Relaxed structures from a DFT study of Si2Cl6 adsorbed on bare NiAl(110)

They can include metastable forms and reference structures, such as a clean host or a free molecule. Learned potentials proposed many of the starting structures, and made any amorphous part.

A slab (Al32Cl6Ni32Si2), relaxed in r2SCAN+rVV10 with the first 32 atoms held:
72
Lattice="11.4299 0 0 -5.7149 8.0822 0 0 0 27" pbc="T T F"
Al 1.429 0 5
Al 4.286 0 5
Al 7.144 0 5
Al 10.001 0 5
Ni 0 2.021 5
Ni 2.857 2.021 5
Ni 5.715 2.021 5
Ni 8.572 2.021 5
Al -1.429 4.041 5
Al 1.429 4.041 5
Al 4.286 4.041 5
Al 7.144 4.041 5
Ni -2.857 6.062 5
Ni 0 6.062 5
Ni 2.857 6.062 5
Ni 5.715 6.062 5
Ni 0 0 7.021
Ni 2.857 0 7.021
Ni 5.715 0 7.021
Ni 8.572 0 7.021
Al -1.429 2.021 7.021
Al 1.429 2.021 7.021
Al 4.286 2.021 7.021
Al 7.144 2.021 7.021
Ni -2.857 4.041 7.021
Ni 0 4.041 7.021
Ni 2.857 4.041 7.021
Ni 5.715 4.041 7.021
Al -4.286 6.062 7.021
Al -1.429 6.062 7.021
Al 1.429 6.062 7.021
Al 4.286 6.062 7.021
Al 1.429 0.001 9.043
Al 4.285 0 9.041
Al 10.001 0 9.04
Ni 0 2.021 9.013
Ni 2.856 2.02 9.013
Ni 5.715 2.02 9.013
Ni 8.573 2.02 9.014
Al -1.429 4.041 9.045
Al 1.428 4.041 9.042
Al 4.286 4.041 9.043
Al 7.145 4.041 9.04
Ni -2.857 6.062 9.013
Ni 0 6.061 9.013
Ni 2.857 6.061 9.014
Ni 5.715 6.062 9.013
Al 1.429 8.081 9.043
Ni 5.713 0 10.946
Ni 8.574 0.001 10.947
Ni 0.002 4.04 10.948
Ni 2.854 4.041 10.947
Ni 5.721 4.041 10.945
Ni -2.857 8.081 10.948
Ni 5.713 8.08 10.946
Ni 8.566 4.039 10.951
Al -1.427 2.018 11.14
Al 1.428 2.019 11.145
Al 4.285 2.021 11.139
Al 7.142 2.019 11.139
Al -4.287 6.061 11.14
Al -1.429 6.061 11.14
Al 1.428 6.063 11.145
Al 4.285 6.062 11.138
Cl 6.773 1.562 14.69
Cl -2.125 3.711 14.698
Cl 4.337 4.416 14.743
Cl -4.561 6.565 14.687
Si 7.591 3.165 15.649
Si 6.068 4.963 15.661
Cl 8.026 2.628 17.561
Cl 5.664 5.501 17.581

A slab (Al32Cl6Ni32Si2), relaxed in r2SCAN+rVV10 with the first 32 atoms held:
72
Lattice="11.4299 0 0 -5.7149 8.0822 0 0 0 27" pbc="T T F"
Al 1.429 0 5
Al 4.286 0 5
Al 7.144 0 5
Al 10.001 0 5
Ni 0 2.021 5
Ni 2.857 2.021 5
Ni 5.715 2.021 5
Ni 8.572 2.021 5
Al -1.429 4.041 5
Al 1.429 4.041 5
Al 4.286 4.041 5
Al 7.144 4.041 5
Ni -2.857 6.062 5
Ni 0 6.062 5
Ni 2.857 6.062 5
Ni 5.715 6.062 5
Ni 0 0 7.021
Ni 2.857 0 7.021
Ni 5.715 0 7.021
Ni 8.572 0 7.021
Al -1.429 2.021 7.021
Al 1.429 2.021 7.021
Al 4.286 2.021 7.021
Al 7.144 2.021 7.021
Ni -2.857 4.041 7.021
Ni 0 4.041 7.021
Ni 2.857 4.041 7.021
Ni 5.715 4.041 7.021
Al -4.286 6.062 7.021
Al -1.429 6.062 7.021
Al 1.429 6.062 7.021
Al 4.286 6.062 7.021
Al 1.428 0 9.042
Al 4.287 0 9.042
Al 7.143 0.001 9.043
Al 10.001 0.001 9.041
Ni -0.001 2.02 9.013
Ni 2.857 2.021 9.011
Ni 5.715 2.021 9.015
Ni 8.573 2.021 9.014
Al -1.429 4.042 9.044
Al 1.427 4.042 9.04
Al 4.287 4.041 9.041
Al 7.144 4.041 9.043
Ni -2.859 6.062 9.014
Ni -0.001 6.062 9.015
Ni 2.858 6.062 9.012
Ni 5.716 6.062 9.012
Ni -0.001 0.001 10.947
Ni 2.856 0.001 10.946
Ni 5.715 0.001 10.95
Ni 8.574 0 10.946
Ni -2.858 4.042 10.95
Ni 0.001 4.043 10.95
Ni 2.855 4.042 10.941
Ni 5.715 4.04 10.948
Al -1.429 2.021 11.144
Al 1.43 2.022 11.138
Al 4.283 2.02 11.139
Al 7.146 2.019 11.141
Al -4.287 6.063 11.146
Al -1.432 6.065 11.139
Al 1.431 6.064 11.139
Al 4.287 6.06 11.137
Cl 1.612 1.653 14.653
Cl 0.203 4.659 14.749
Cl 3.634 6.215 14.683
Cl 5.041 3.204 14.779
Si 1.549 3.43 15.651
Si 3.684 4.431 15.669
Cl 0.953 3.08 17.564
Cl 4.251 4.767 17.593

A slab (Al32Cl6Ni32Si2), relaxed in r2SCAN+rVV10 with the first 32 atoms held:
72
Lattice="11.4299 0 0 -5.7149 8.0822 0 0 0 27" pbc="T T F"
Al 1.429 0 5
Al 4.286 0 5
Al 7.144 0 5
Al 10.001 0 5
Ni 0 2.021 5
Ni 2.857 2.021 5
Ni 5.715 2.021 5
Ni 8.572 2.021 5
Al -1.429 4.041 5
Al 1.429 4.041 5
Al 4.286 4.041 5
Al 7.144 4.041 5
Ni -2.857 6.062 5
Ni 0 6.062 5
Ni 2.857 6.062 5
Ni 5.715 6.062 5
Ni 0 0 7.021
Ni 2.857 0 7.021
Ni 5.715 0 7.021
Ni 8.572 0 7.021
Al -1.429 2.021 7.021
Al 1.429 2.021 7.021
Al 4.286 2.021 7.021
Al 7.144 2.021 7.021
Ni -2.857 4.041 7.021
Ni 0 4.041 7.021
Ni 2.857 4.041 7.021
Ni 5.715 4.041 7.021
Al -4.286 6.062 7.021
Al -1.429 6.062 7.021
Al 1.429 6.062 7.021
Al 4.286 6.062 7.021
Al 1.429 -0.001 9.042
Al 4.287 -0.001 9.042
Al 7.144 0 9.042
Al 10.001 0 9.042
Ni -0.001 2.02 9.014
Ni 2.858 2.02 9.011
Ni 5.716 2.02 9.014
Ni 8.572 2.02 9.016
Al -1.43 4.041 9.043
Al 1.427 4.041 9.04
Al 4.287 4.041 9.04
Al 7.145 4.041 9.042
Ni -2.857 6.061 9.015
Ni 0 6.062 9.014
Ni 2.857 6.061 9.012
Ni 5.715 6.062 9.014
Ni 0 0 10.947
Ni 2.858 0.002 10.946
Ni 5.715 0 10.947
Ni -2.857 4.041 10.949
Ni 0 4.041 10.946
Ni 2.858 4.041 10.941
Ni 5.715 4.042 10.945
Ni 2.857 8.081 10.947
Al -1.429 2.02 11.142
Al 1.431 2.022 11.139
Al 4.285 2.022 11.139
Al 7.144 2.02 11.143
Al -4.286 6.063 11.142
Al -1.428 6.063 11.143
Al 1.43 6.061 11.14
Al 4.284 6.061 11.139
Cl 1.181 2.043 14.721
Cl 4.506 1.996 14.736
Cl 4.556 5.763 14.739
Cl 1.23 5.816 14.756
Si 2.849 2.721 15.674
Si 2.887 5.08 15.685
Cl 2.83 2.037 17.589
Cl 2.908 5.743 17.608

A slab (Al32Cl6Ni32Si2), relaxed in r2SCAN+rVV10 with the first 32 atoms held:
72
Lattice="11.4299 0 0 -5.7149 8.0822 0 0 0 27" pbc="T T F"
Al 1.429 0 5
Al 4.286 0 5
Al 7.144 0 5
Al 10.001 0 5
Ni 0 2.021 5
Ni 2.857 2.021 5
Ni 5.715 2.021 5
Ni 8.572 2.021 5
Al -1.429 4.041 5
Al 1.429 4.041 5
Al 4.286 4.041 5
Al 7.144 4.041 5
Ni -2.857 6.062 5
Ni 0 6.062 5
Ni 2.857 6.062 5
Ni 5.715 6.062 5
Ni 0 0 7.021
Ni 2.857 0 7.021
Ni 5.715 0 7.021
Ni 8.572 0 7.021
Al -1.429 2.021 7.021
Al 1.429 2.021 7.021
Al 4.286 2.021 7.021
Al 7.144 2.021 7.021
Ni -2.857 4.041 7.021
Ni 0 4.041 7.021
Ni 2.857 4.041 7.021
Ni 5.715 4.041 7.021
Al -4.286 6.062 7.021
Al -1.429 6.062 7.021
Al 1.429 6.062 7.021
Al 4.286 6.062 7.021
Al 1.428 0.001 9.04
Al 4.287 0.001 9.039
Al 7.145 0.001 9.042
Al 10 0 9.042
Ni -0.001 2.022 9.014
Ni 2.857 2.022 9.011
Ni 5.716 2.022 9.013
Ni 8.573 2.022 9.015
Al -1.429 4.041 9.043
Al 1.429 4.042 9.043
Al 4.286 4.042 9.043
Al 7.144 4.041 9.043
Ni -2.857 6.062 9.011
Ni 0.001 6.061 9.014
Ni 2.857 6.061 9.015
Ni 5.714 6.061 9.014
Ni 2.86 0.001 10.941
Ni 5.715 0 10.944
Ni 8.572 0 10.949
Ni 11.428 0 10.944
Ni -2.858 4.042 10.949
Ni 0 4.041 10.949
Ni 2.857 4.04 10.949
Ni 5.716 4.042 10.949
Al -1.429 2.022 11.145
Al 1.431 2.019 11.139
Al 4.284 2.02 11.139
Al 7.144 2.021 11.142
Al -4.283 6.063 11.138
Al -1.431 6.062 11.139
Al 1.429 6.061 11.143
Al 4.286 6.061 11.144
Cl 1.074 1.769 14.745
Cl 4.822 1.755 14.725
Cl -0.89 6.502 14.732
Cl 6.766 6.517 14.742
Si 1.769 0.096 15.678
Si 4.127 0.089 15.67
Cl 1.103 0.1 17.6
Cl 4.809 0.096 17.586

A slab (Al32Cl6Ni32Si2), relaxed in r2SCAN+rVV10 with the first 32 atoms held:
72
Lattice="11.4299 0 0 -5.7149 8.0822 0 0 0 27" pbc="T T F"
Al 1.429 0 5
Al 4.286 0 5
Al 7.144 0 5
Al 10.001 0 5
Ni 0 2.021 5
Ni 2.857 2.021 5
Ni 5.715 2.021 5
Ni 8.572 2.021 5
Al -1.429 4.041 5
Al 1.429 4.041 5
Al 4.286 4.041 5
Al 7.144 4.041 5
Ni -2.857 6.062 5
Ni 0 6.062 5
Ni 2.857 6.062 5
Ni 5.715 6.062 5
Ni 0 0 7.021
Ni 2.857 0 7.021
Ni 5.715 0 7.021
Ni 8.572 0 7.021
Al -1.429 2.021 7.021
Al 1.429 2.021 7.021
Al 4.286 2.021 7.021
Al 7.144 2.021 7.021
Ni -2.857 4.041 7.021
Ni 0 4.041 7.021
Ni 2.857 4.041 7.021
Ni 5.715 4.041 7.021
Al -4.286 6.062 7.021
Al -1.429 6.062 7.021
Al 1.429 6.062 7.021
Al 4.286 6.062 7.021
Al 1.417 0.012 9.012
Al 4.284 0.027 9.018
Al 7.158 0.001 9.01
Al 10 0 9.014
Ni 5.725 2.031 9.022
Ni 8.572 2.037 9.016
Al 4.284 4.038 9.05
Al -1.438 4.058 9.029
Al 7.153 4.053 9.044
Ni 2.871 6.036 9.042
Ni 5.713 6.069 8.997
Ni 2.84 2.042 9.062
Ni 0.006 2.056 9.053
Al 1.431 4.053 9.072
Ni -2.849 6.075 9.054
Ni -0.017 6.065 9.061
Ni 0.001 0.009 10.921
Ni 2.825 0.034 10.913
Ni 5.748 0.024 10.911
Ni 5.735 4.054 10.934
Ni 2.856 8.076 10.926
Ni -0.032 4.029 10.964
Ni 8.552 4.026 10.974
Al 9.981 1.946 11.067
Al 4.308 1.997 11.129
Al 7.151 2.018 11.139
Ni 2.889 4.041 11.098
Al 1.455 6.091 11.097
Al 4.31 6.089 11.129
Al 7.113 6.096 11.118
Al -1.44 6.211 11.142
Al 1.413 2.015 11.211
Cl -1.4 4.644 12.841
Si 2.924 3.67 13.257
Cl 1.344 2.38 13.95
Cl 4.589 2.642 14.08
Cl 1.146 6.58 14.492
Cl 4.458 6.584 14.641
Si 2.793 5.402 14.835
Cl 2.695 4.706 16.745

A slab (Al32Cl6Ni32Si2), relaxed in r2SCAN+rVV10 with the first 32 atoms held:
72
Lattice="11.4299 0 0 -5.7149 8.0822 0 0 0 27" pbc="T T F"
Al 1.429 0 5
Al 4.286 0 5
Al 7.144 0 5
Al 10.001 0 5
Ni 0 2.021 5
Ni 2.857 2.021 5
Ni 5.715 2.021 5
Ni 8.572 2.021 5
Al -1.429 4.041 5
Al 1.429 4.041 5
Al 4.286 4.041 5
Al 7.144 4.041 5
Ni -2.857 6.062 5
Ni 0 6.062 5
Ni 2.857 6.062 5
Ni 5.715 6.062 5
Ni 0 0 7.021
Ni 2.857 0 7.021
Ni 5.715 0 7.021
Ni 8.572 0 7.021
Al -1.429 2.021 7.021
Al 1.429 2.021 7.021
Al 4.286 2.021 7.021
Al 7.144 2.021 7.021
Ni -2.857 4.041 7.021
Ni 0 4.041 7.021
Ni 2.857 4.041 7.021
Ni 5.715 4.041 7.021
Al -4.286 6.062 7.021
Al -1.429 6.062 7.021
Al 1.429 6.062 7.021
Al 4.286 6.062 7.021
Al 4.292 0.013 9.044
Al 7.14 0.021 9.027
Ni 0.012 2.022 8.995
Ni 2.849 2.032 9.004
Al -1.415 4.047 9.015
Al 1.418 4.046 9.012
Al 4.288 4.049 9.032
Al 7.141 4.063 9.042
Ni -2.847 6.064 9.009
Ni -0.003 6.089 9.017
Al -4.285 8.078 9.02
Al 9.999 0.009 9.051
Ni 5.72 2.049 9.103
Ni 8.568 2.027 9.059
Ni 5.7 6.043 9.07
Ni 2.867 6.08 9.059
Ni 0.035 0.008 10.931
Ni 2.838 0.01 10.933
Ni -0.006 4.04 10.94
Ni 2.826 4.04 10.902
Ni -2.799 4.06 10.924
Ni -0.018 8.071 10.968
Ni 2.855 8.065 10.969
Al -1.378 2.028 11.099
Al 1.422 2.029 11.147
Al 4.231 2.018 11.113
Al 7.164 2.134 11.112
Ni 5.686 4.06 11.073
Al 1.403 5.994 11.054
Al -4.263 6.077 11.116
Al -1.43 6.074 11.139
Al 4.286 6.101 11.214
Cl 7.17 0.588 12.839
Si 5.352 4.117 13.224
Cl 4.109 5.81 13.825
Cl 4.362 2.502 14.155
Cl -3.659 6.452 14.464
Cl 8.633 3.268 14.675
Si 7.048 4.556 14.803
Cl 6.317 4.486 16.705

A slab (Al32Cl6Ni32Si2), relaxed in r2SCAN+rVV10 with the first 32 atoms held:
72
Lattice="11.4299 0 0 -5.7149 8.0822 0 0 0 27" pbc="T T F"
Al 1.429 0 5
Al 4.286 0 5
Al 7.144 0 5
Al 10.001 0 5
Ni 0 2.021 5
Ni 2.857 2.021 5
Ni 5.715 2.021 5
Ni 8.572 2.021 5
Al -1.429 4.041 5
Al 1.429 4.041 5
Al 4.286 4.041 5
Al 7.144 4.041 5
Ni -2.857 6.062 5
Ni 0 6.062 5
Ni 2.857 6.062 5
Ni 5.715 6.062 5
Ni 0 0 7.021
Ni 2.857 0 7.021
Ni 5.715 0 7.021
Ni 8.572 0 7.021
Al -1.429 2.021 7.021
Al 1.429 2.021 7.021
Al 4.286 2.021 7.021
Al 7.144 2.021 7.021
Ni -2.857 4.041 7.021
Ni 0 4.041 7.021
Ni 2.857 4.041 7.021
Ni 5.715 4.041 7.021
Al -4.286 6.062 7.021
Al -1.429 6.062 7.021
Al 1.429 6.062 7.021
Al 4.286 6.062 7.021
Al 1.422 0.007 9.05
Al 4.3 0.009 9.006
Al 7.129 0.005 9.012
Ni 2.864 2.025 9.01
Ni 8.562 2.023 9.016
Al -1.424 4.046 9.009
Al 1.425 4.046 9.017
Al 7.136 4.05 9.038
Al 4.296 4.053 9.045
Ni -2.854 6.064 9.033
Ni -0.004 6.075 9.003
Ni 2.844 6.064 9.003
Al 4.294 8.08 9.039
Ni -0.005 2.019 9.087
Ni 5.719 2.053 9.064
Ni 5.736 6.059 9.114
Ni 5.713 0.005 10.931
Ni -2.819 4.039 10.902
Ni 2.818 4.037 10.919
Ni -0.003 4.051 10.9
Ni -2.793 8.08 10.9
Ni 2.807 8.077 10.897
Ni 5.704 8.029 10.984
Al 4.273 2.015 11.135
Al 9.97 2.035 11.147
Ni 5.734 4.033 11.07
Al 4.234 6.049 11.1
Al -1.404 6.057 11.14
Al 1.413 6.06 11.142
Al 1.456 2.037 11.15
Al 7.159 2 11.161
Al -4.238 6.064 11.21
Cl 0.047 1.19 12.979
Si 6.083 4.096 13.217
Cl 7.218 5.862 13.817
Cl 7.154 2.528 14.148
Cl 3.414 6.158 14.453
Cl 2.995 2.856 14.664
Si 4.37 4.369 14.8
Cl 5.093 4.411 16.705

A slab (Al32Cl6Ni32Si2), relaxed in rev-vdW-DF2 with the first 32 atoms held:
72
Lattice="11.5225 0 0 -5.7612 8.1476 0 0 0 27.2187" pbc="T T F"
Al 1.441 0 5.04
Al 4.321 0 5.04
Al 7.202 0 5.04
Al 10.082 0 5.04
Ni 0 2.037 5.04
Ni 2.88 2.037 5.04
Ni 5.761 2.037 5.04
Ni 8.641 2.037 5.04
Al -1.441 4.074 5.04
Al 1.441 4.074 5.04
Al 4.321 4.074 5.04
Al 7.202 4.074 5.04
Ni -2.88 6.111 5.04
Ni 0 6.111 5.04
Ni 2.88 6.111 5.04
Ni 5.761 6.111 5.04
Ni 0 0 7.078
Ni 2.88 0 7.078
Ni 5.761 0 7.078
Ni 8.641 0 7.078
Al -1.441 2.037 7.078
Al 1.441 2.037 7.078
Al 4.321 2.037 7.078
Al 7.202 2.037 7.078
Ni -2.88 4.074 7.078
Ni 0 4.074 7.078
Ni 2.88 4.074 7.078
Ni 5.761 4.074 7.078
Al -4.321 6.111 7.078
Al -1.441 6.111 7.078
Al 1.441 6.111 7.078
Al 4.321 6.111 7.078
Al 1.44 0 9.119
Al 4.321 -0.001 9.117
Al 10.082 -0.001 9.116
Ni 0.001 2.037 9.082
Ni 2.88 2.036 9.083
Ni 5.761 2.036 9.082
Ni 8.642 2.036 9.082
Al -1.44 4.074 9.119
Al 1.441 4.074 9.118
Al 4.321 4.073 9.12
Al 7.201 4.073 9.114
Ni -2.881 6.111 9.082
Ni 0 6.11 9.082
Ni 2.88 6.11 9.082
Ni 5.761 6.11 9.082
Al 1.44 8.146 9.119
Ni 5.759 -0.001 11.04
Ni 8.644 0 11.039
Ni 0.003 4.073 11.04
Ni 2.878 4.073 11.041
Ni 5.767 4.074 11.039
Ni 8.636 4.072 11.038
Ni -2.879 8.147 11.04
Ni 5.76 8.146 11.04
Al -1.439 2.035 11.239
Al 1.44 2.035 11.247
Al 4.321 2.036 11.24
Al 7.201 2.036 11.239
Al -4.321 6.111 11.242
Al -1.44 6.109 11.241
Al 1.441 6.112 11.246
Al 4.32 6.111 11.241
Cl 7.201 1.46 14.748
Cl -1.736 3.576 14.818
Cl 4.792 4.359 14.807
Cl -4.153 6.484 14.775
Si 8.036 3.049 15.745
Si 6.535 4.88 15.749
Cl 8.436 2.478 17.67
Cl 6.12 5.427 17.678

A slab (Al32Cl6Ni32Si2), relaxed in vdW-DF2 with the first 32 atoms held:
72
Lattice="11.7522 0 0 -5.8761 8.3101 0 0 0 27.7614" pbc="T T F"
Al 1.469 0 5.141
Al 4.407 0 5.141
Al 7.346 0 5.141
Al 10.283 0 5.141
Ni 0 2.078 5.141
Ni 2.938 2.078 5.141
Ni 5.876 2.078 5.141
Ni 8.814 2.078 5.141
Al -1.469 4.155 5.141
Al 1.469 4.155 5.141
Al 4.407 4.155 5.141
Al 7.346 4.155 5.141
Ni -2.938 6.233 5.141
Ni 0 6.233 5.141
Ni 2.938 6.233 5.141
Ni 5.876 6.233 5.141
Ni 0 0 7.219
Ni 2.938 0 7.219
Ni 5.876 0 7.219
Ni 8.814 0 7.219
Al -1.469 2.078 7.219
Al 1.469 2.078 7.219
Al 4.407 2.078 7.219
Al 7.346 2.078 7.219
Ni -2.938 4.155 7.219
Ni 0 4.155 7.219
Ni 2.938 4.155 7.219
Ni 5.876 4.155 7.219
Al -4.407 6.233 7.219
Al -1.469 6.233 7.219
Al 1.469 6.233 7.219
Al 4.407 6.233 7.219
Al 1.469 0.001 9.313
Al 4.407 0 9.312
Al 7.345 -0.001 9.313
Al 10.283 0 9.311
Ni 0.001 2.078 9.252
Ni 2.938 2.078 9.253
Ni 5.875 2.077 9.251
Ni 8.815 2.077 9.251
Al -1.468 4.155 9.313
Al 1.47 4.155 9.312
Al 4.406 4.155 9.313
Al 7.345 4.155 9.308
Ni -2.937 6.233 9.251
Ni 0.001 6.233 9.253
Ni 2.937 6.232 9.253
Ni 5.875 6.233 9.251
Ni -0.001 0 11.28
Ni 2.939 0 11.281
Ni 5.875 0 11.281
Ni 8.815 0 11.28
Ni 0.002 4.155 11.281
Ni 2.937 4.155 11.282
Ni 5.881 4.156 11.278
Ni 8.809 4.154 11.277
Al -1.468 2.076 11.471
Al 1.469 2.077 11.482
Al 4.407 2.078 11.476
Al 7.345 2.077 11.469
Al -4.406 6.234 11.469
Al -1.469 6.232 11.475
Al 1.47 6.233 11.481
Al 4.406 6.234 11.474
Cl -1.729 3.751 15.204
Cl 5 4.431 15.189
Cl 7.479 1.532 15.257
Cl -4.212 6.653 15.263
Si 8.296 3.189 16.202
Si 6.721 4.992 16.199
Cl 6.229 5.495 18.145
Cl 8.775 2.68 18.15

A slab (Al32Cl6Ni32Si2), relaxed in rev-vdW-DF2 with the first 32 atoms held:
72
Lattice="11.5225 0 0 -5.7612 8.1476 0 0 0 27.2187" pbc="T T F"
Al 1.441 0 5.04
Al 4.321 0 5.04
Al 7.202 0 5.04
Al 10.082 0 5.04
Ni 0 2.037 5.04
Ni 2.88 2.037 5.04
Ni 5.761 2.037 5.04
Ni 8.641 2.037 5.04
Al -1.441 4.074 5.04
Al 1.441 4.074 5.04
Al 4.321 4.074 5.04
Al 7.202 4.074 5.04
Ni -2.88 6.111 5.04
Ni 0 6.111 5.04
Ni 2.88 6.111 5.04
Ni 5.761 6.111 5.04
Ni 0 0 7.078
Ni 2.88 0 7.078
Ni 5.761 0 7.078
Ni 8.641 0 7.078
Al -1.441 2.037 7.078
Al 1.441 2.037 7.078
Al 4.321 2.037 7.078
Al 7.202 2.037 7.078
Ni -2.88 4.074 7.078
Ni 0 4.074 7.078
Ni 2.88 4.074 7.078
Ni 5.761 4.074 7.078
Al -4.321 6.111 7.078
Al -1.441 6.111 7.078
Al 1.441 6.111 7.078
Al 4.321 6.111 7.078
Al 4.322 0.016 9.114
Al 7.197 0.025 9.105
Al 10.085 0.01 9.12
Ni 0.012 2.04 9.064
Ni 8.639 2.045 9.133
Ni 2.871 2.052 9.072
Al -1.424 4.082 9.089
Al 1.427 4.082 9.085
Al 4.323 4.084 9.109
Al 7.199 4.098 9.114
Ni -2.87 6.115 9.079
Ni -0.004 6.142 9.087
Ni 2.888 6.132 9.126
Ni 5.748 6.091 9.145
Al -4.32 8.146 9.095
Ni 5.764 2.069 9.184
Ni 0.035 0.012 11.023
Ni 2.861 0.015 11.025
Ni -2.819 4.099 11.012
Ni -0.005 4.077 11.033
Ni 2.845 4.075 10.99
Ni -0.037 8.137 11.047
Ni 2.896 8.134 11.047
Al -1.388 2.049 11.204
Al 4.263 2.038 11.22
Al 7.224 2.156 11.207
Ni 5.735 4.1 11.164
Al -4.296 6.132 11.221
Al -1.442 6.126 11.248
Al 1.417 6.053 11.154
Al 1.433 2.048 11.254
Al 4.317 6.154 11.31
Cl 7.238 0.62 12.956
Si 5.413 4.15 13.335
Cl 4.153 5.851 13.943
Cl 4.41 2.517 14.259
Cl -3.675 6.507 14.52
Cl 8.722 3.309 14.796
Si 7.12 4.602 14.918
Cl 6.415 4.578 16.845

A slab (Al32Cl6Ni32Si2), relaxed in vdW-DF2 with the first 32 atoms held:
72
Lattice="11.7522 0 0 -5.8761 8.3101 0 0 0 27.7614" pbc="T T F"
Al 1.469 0 5.141
Al 4.407 0 5.141
Al 7.346 0 5.141
Al 10.283 0 5.141
Ni 0 2.078 5.141
Ni 2.938 2.078 5.141
Ni 5.876 2.078 5.141
Ni 8.814 2.078 5.141
Al -1.469 4.155 5.141
Al 1.469 4.155 5.141
Al 4.407 4.155 5.141
Al 7.346 4.155 5.141
Ni -2.938 6.233 5.141
Ni 0 6.233 5.141
Ni 2.938 6.233 5.141
Ni 5.876 6.233 5.141
Ni 0 0 7.219
Ni 2.938 0 7.219
Ni 5.876 0 7.219
Ni 8.814 0 7.219
Al -1.469 2.078 7.219
Al 1.469 2.078 7.219
Al 4.407 2.078 7.219
Al 7.346 2.078 7.219
Ni -2.938 4.155 7.219
Ni 0 4.155 7.219
Ni 2.938 4.155 7.219
Ni 5.876 4.155 7.219
Al -4.407 6.233 7.219
Al -1.469 6.233 7.219
Al 1.469 6.233 7.219
Al 4.407 6.233 7.219
Ni 0.025 2.081 9.22
Ni 2.935 2.102 9.234
Ni -2.929 6.227 9.242
Ni -0.011 6.253 9.234
Al 1.476 0.003 9.28
Al 4.381 0.014 9.26
Al 7.345 0.02 9.321
Al 10.29 0.012 9.297
Ni 8.796 2.087 9.343
Al -1.45 4.158 9.277
Al 1.458 4.17 9.272
Al 4.426 4.165 9.335
Al 7.328 4.17 9.329
Ni 2.945 6.246 9.284
Ni 5.872 6.21 9.307
Ni 5.882 2.106 9.37
Ni 0.048 0.013 11.245
Ni -2.869 4.173 11.235
Ni 2.877 4.165 11.225
Ni -0.132 8.295 11.204
Ni 2.926 0.015 11.256
Ni 0.011 4.17 11.265
Ni 3.006 8.291 11.276
Al -1.38 2.101 11.406
Al 4.346 2.09 11.446
Al 1.432 6.223 11.394
Al -4.369 6.258 11.42
Al 1.471 2.088 11.498
Al 7.345 2.164 11.509
Ni 5.867 4.201 11.523
Al -1.47 6.235 11.502
Al 4.397 6.272 11.509
Cl 7.766 0.956 13.42
Si 5.628 4.341 13.791
Cl 4.243 5.992 14.329
Cl 4.724 2.672 14.784
Cl -3.84 6.962 14.95
Cl -2.653 3.836 15.176
Si 7.357 4.972 15.352
Cl 6.702 4.869 17.318
